Relaxed surfaces of ZnVCaBiO6 (P21)

Miller indices refer to the conventional cell with roughly a = 5.4 Å, b = 5.5 Å, c = 7.7 Å, beta = 90.2°. A slab's termination, or an adsorbate's site, needn't be the most stable one. Unless it was free, the lattice is the bulk crystal's, which may come from another functional.

A (001) slab (4 Bi, 4 Ca, 24 O, 4 V and 4 Zn atoms), relaxed in r2SCAN:
40
Lattice="5.533 0 0 0 5.5749 0 0 0 30.0689" pbc="T T F"
Bi 4.776 5.444 7.249
O 1.33 5.537 7.699
O 4.687 3.518 7.806
O 4.94 0.769 9.135
Zn 3.932 2.658 9.249
V 1.422 0.195 9.458
O 2.292 1.632 9.78
O 2.565 4.509 9.764
O 0.681 5.435 11.111
Ca 3.988 0.202 11.203
O 4.516 2.77 11.196
Ca 1.383 3.195 11.383
O 2.566 1.847 12.824
V 4.181 2.706 12.922
O 2.969 4.506 12.878
Zn 1.238 0.031 13.057
O 5.097 1.27 13.311
O 5.47 3.912 13.379
Bi 3.876 5.159 14.824
O 1.716 0.187 15.035
O 3.621 2.975 15.034
Bi 1.46 2.372 15.245
O 5.399 1.124 16.69
O 0.24 4.057 16.758
Zn 4.098 2.818 17.012
V 1.155 5.493 17.147
O 2.368 1.719 17.191
O 2.77 4.634 17.245
Ca 3.953 0.408 18.686
Ca 1.349 2.99 18.865
O 0.821 5.557 18.873
O 4.656 2.648 18.958
O 2.772 1.722 20.305
O 3.044 4.419 20.289
V 3.914 2.982 20.611
Zn 1.404 5.445 20.82
O 0.396 3.557 20.934
O 0.649 0.73 22.262
O 4.006 2.75 22.37
Bi 0.561 2.657 22.82

A (001) slab (4 Bi, 4 Ca, 24 O, 4 V and 4 Zn atoms), relaxed in r2SCAN with the first 15 atoms held:
40
Lattice="5.533 0 0 0 5.5749 0 0 0 28.764" pbc="T T F"
V 3.834 2.804 11.598
Zn 1.327 5.549 11.637
O 5.22 1.202 12.081
O 0.077 3.931 12.054
O 3.618 2.856 13.41
Bi 1.006 2.538 13.551
Bi 4.33 5.326 13.576
O 1.719 0.068 13.718
O 0.117 3.989 15.047
O 5.259 1.144 15.073
V 1.502 0.016 15.529
Zn 4.01 2.762 15.49
O 2.801 4.453 15.831
O 2.336 1.524 15.875
O 0.76 5.382 17.191
O 0.545 4.134 7.423
O 5.085 1.214 7.689
Zn 4.431 3.034 7.805
V 0.866 0.175 8.041
O 2.228 1.185 8.072
O 3.087 4.131 8.372
Ca 1.445 3.057 9.471
Ca 3.813 0.305 9.604
O 0.652 5.394 9.726
O 4.623 2.615 10.034
O 2.502 1.673 11.277
O 2.994 4.339 11.317
Ca 4.11 0.265 17.187
Ca 1.209 3.063 17.186
O 4.392 2.654 17.469
O 2.281 1.992 19.013
O 3.207 4.648 19.016
Zn 1.309 5.544 19.09
V 4.132 2.812 19.168
O 5.019 1.259 19.626
O 0.104 3.843 19.582
Bi 1.415 2.41 20.933
Bi 3.909 5.257 20.949
O 1.834 0.255 21.086
O 3.502 3.045 21.095

A (101) slab (6 Bi, 6 Ca, 36 O, 6 V and 6 Zn atoms), relaxed in r2SCAN with the first 26 atoms held:
60
Lattice="5.5749 0 0 0 9.3884 0 0 0 29.6856" pbc="T T F"
O 2.594 3.434 11.99
O 0.068 8.174 11.952
V 2.804 5.21 12.386
V 0.016 0.369 12.858
O 5.382 2.145 13.254
O 2.856 6.794 13.292
O 1.524 0.149 13.734
Ca 3.071 1.998 13.673
O 1.202 4.772 13.786
Bi 5.326 6.502 13.963
O 3.931 4.517 14.083
O 4.453 9.225 14.081
Zn 5.549 3.438 14.838
Zn 2.762 8.23 14.848
O 1.666 2.443 15.604
O 1.144 7.151 15.602
Bi 2.538 5.166 15.722
O 3.989 6.896 15.9
Ca 0.284 0.282 16.013
O 4.311 2.131 15.951
O 2.594 0.134 16.432
O 0.068 4.874 16.393
V 2.804 1.911 16.828
V 0.016 6.458 17.3
O 2.856 3.494 17.734
O 5.382 8.234 17.695
O 5.503 3.368 6.971
V 0.054 3.887 8.48
O 5.055 5.516 8.692
O 1.711 3.816 9.117
Ca 2.774 5.988 9.074
Bi 5.461 0.267 9.418
O 1.281 7.943 9.51
O 4.656 2.906 9.594
O 4.009 7.923 9.656
Zn 2.854 2.542 10.225
Zn 5.496 6.709 10.388
O 1.554 1.092 10.678
O 1.651 5.731 11.178
Bi 2.634 8.556 11.217
O 4.363 0.842 11.295
O 4.317 5.423 11.519
Ca 0.269 3.586 11.574
Ca 3.057 8.082 18.111
O 1.53 6.245 18.167
O 1.576 1.438 18.39
Bi 5.421 3.112 18.468
O 4.438 5.937 18.508
O 4.341 1.187 19.007
Zn 2.709 4.959 19.298
Zn 0.066 9.126 19.461
O 1.221 3.745 20.029
O 1.868 8.762 20.092
O 4.069 3.725 20.176
Bi 2.673 2.013 20.267
Ca 5.561 5.68 20.612
O 4.499 7.852 20.569
O 2.267 6.152 20.993
V 2.841 7.781 21.205
O 2.715 8.3 22.714

A (102) slab (8 Bi, 8 Ca, 48 O, 8 V and 8 Zn atoms), relaxed in r2SCAN with the first 34 atoms held:
80
Lattice="5.5749 0 0 0 13.4428 0 0 0 28.2376" pbc="T T F"
Ca 0.284 0.792 11.838
Zn 5.549 4.159 11.772
Bi 5.326 7.341 11.959
V 0.016 10.778 11.991
O 2.594 0.514 12.184
O 1.666 2.967 12.166
O 4.311 2.558 12.391
O 1.524 10.281 12.745
O 4.453 9.871 12.969
O 5.382 12.324 12.951
V 2.804 2.061 13.145
Bi 2.538 5.498 13.177
Ca 3.071 12.046 13.298
Zn 2.762 8.679 13.364
O 0.068 5.001 13.714
O 1.144 7.411 13.72
O 3.989 7.073 13.916
O 1.202 1.184 14.321
O 3.931 0.846 14.518
O 2.856 3.256 14.524
Ca 0.284 9.654 14.94
Zn 5.549 13.02 14.874
Bi 5.326 2.759 15.061
V 0.016 6.196 15.093
O 2.594 9.376 15.286
O 1.666 11.829 15.268
O 4.311 11.419 15.493
O 1.524 5.699 15.847
O 4.453 5.289 16.071
O 5.382 7.742 16.053
V 2.804 10.922 16.247
Bi 2.538 0.916 16.279
Ca 3.071 7.464 16.4
Zn 2.762 4.098 16.466
O 0.009 1.963 7.378
O 1.247 10.298 8.287
O 4.151 10.106 8.375
Bi 5.42 11.822 8.708
Zn 5.551 8.778 8.825
Ca 0.347 5.512 8.871
V 0.089 1.934 8.984
O 2.586 5.091 9.086
O 1.603 7.501 9.082
O 4.377 7.153 9.256
O 1.609 1.375 9.635
O 5.378 3.525 9.69
O 4.412 1.019 9.781
V 2.837 6.627 9.945
Bi 2.648 10.034 9.925
Ca 3.063 3.234 10.258
Zn 2.794 13.318 10.327
O 1.162 12.014 10.494
O 4.008 11.749 10.607
O 0.046 9.548 10.715
O 1.146 5.715 11.206
O 3.916 5.327 11.399
O 2.882 7.708 11.433
O 0.094 0.549 16.805
O 1.128 2.93 16.839
O 3.933 2.542 17.032
O 2.833 12.151 17.522
O 1.22 9.951 17.631
O 3.949 9.686 17.743
Zn 0.007 8.382 17.911
Ca 0.276 5.023 17.98
V 0.05 1.63 18.293
Bi 5.435 11.666 18.313
O 2.59 4.732 18.548
O 1.624 7.238 18.456
O 4.396 6.882 18.602
O 1.589 1.104 18.981
O 4.391 0.755 19.156
O 5.373 3.166 19.151
V 2.877 6.323 19.254
Ca 3.134 2.745 19.367
Zn 2.764 12.922 19.413
Bi 2.632 9.877 19.53
O 1.364 11.593 19.862
O 4.035 11.401 19.951
O 2.796 6.294 20.859

A (012) slab (8 Bi, 8 Ca, 48 O, 8 V and 8 Zn atoms), relaxed in r2SCAN with the first 31 atoms held:
80
Lattice="5.533 0 0 0.0655 13.458 0 0 0 27.0565" pbc="T T F"
O 3.683 4.961 11.153
Zn 1.392 8.185 11.193
V 1.568 1.421 11.319
O 4.642 11.308 11.25
Ca 1.316 11.787 11.394
O 5.325 2.611 11.573
O 2.601 9.777 11.857
O 5.285 8.954 12.248
O 2.402 2.477 12.45
O 0.826 0.317 12.579
Bi 4.396 6.914 12.674
V 3.9 10.551 12.745
Zn 4.075 3.718 12.824
Ca 4.152 0.628 12.97
O 1.784 7.098 12.969
O 0.182 4.983 13.144
O 3.066 11.994 13.303
O 0.143 11.23 13.754
O 2.867 4.928 14.054
Bi 1.072 9.237 14.215
O 3.683 9.58 14.275
Zn 1.392 12.804 14.315
O 4.576 2.469 14.372
V 1.568 6.04 14.441
Ca 1.25 2.948 14.516
O 5.325 7.229 14.695
O 2.535 0.938 14.979
O 5.22 0.114 15.37
O 2.402 7.095 15.572
O 0.826 4.936 15.701
Bi 4.396 11.533 15.796
O 1.716 9.36 7.182
O 0.516 2.237 7.592
Bi 1.275 0.294 7.838
O 4.716 6.834 8.238
O 3.299 0.497 8.284
Zn 1.433 3.715 8.295
Ca 1.385 7.233 8.3
O 5.262 11.216 8.308
V 1.191 10.33 8.426
O 2.598 5.2 8.569
O 5.318 4.464 9.195
O 2.442 11.238 9.246
Bi 4.424 2.316 9.482
V 3.994 5.921 9.471
Zn 4.11 12.564 9.509
O 0.762 9.111 9.568
O 0.283 0.337 9.811
O 1.898 2.555 9.931
Ca 4.073 9.457 9.901
O 2.996 7.395 10.092
O 0.128 6.642 10.709
O 2.861 0.302 10.984
Bi 1.146 4.695 11.155
V 3.857 1.684 15.799
Ca 4.153 5.215 15.925
Zn 4.037 8.391 15.854
O 0.158 9.558 16.203
O 1.81 11.699 16.239
O 3.061 3.139 16.405
O 0.017 2.43 16.965
O 2.843 9.44 17.169
O 4.589 7.154 17.409
O 3.501 0.796 17.468
Ca 1.321 7.609 17.507
Zn 1.267 4.031 17.683
V 1.575 10.675 17.708
Bi 1.059 0.734 17.84
O 5.294 11.539 17.923
O 2.543 5.565 18.175
O 5.23 4.943 18.754
V 4.054 6.206 18.756
O 0.904 9.395 18.793
Zn 4.061 12.757 18.806
O 1.835 2.465 18.904
Bi 4.012 2.507 18.877
O 2.589 11.521 18.869
Ca 4.249 9.528 18.965
O 5.043 0.699 19.563
O 3.932 7.339 19.966
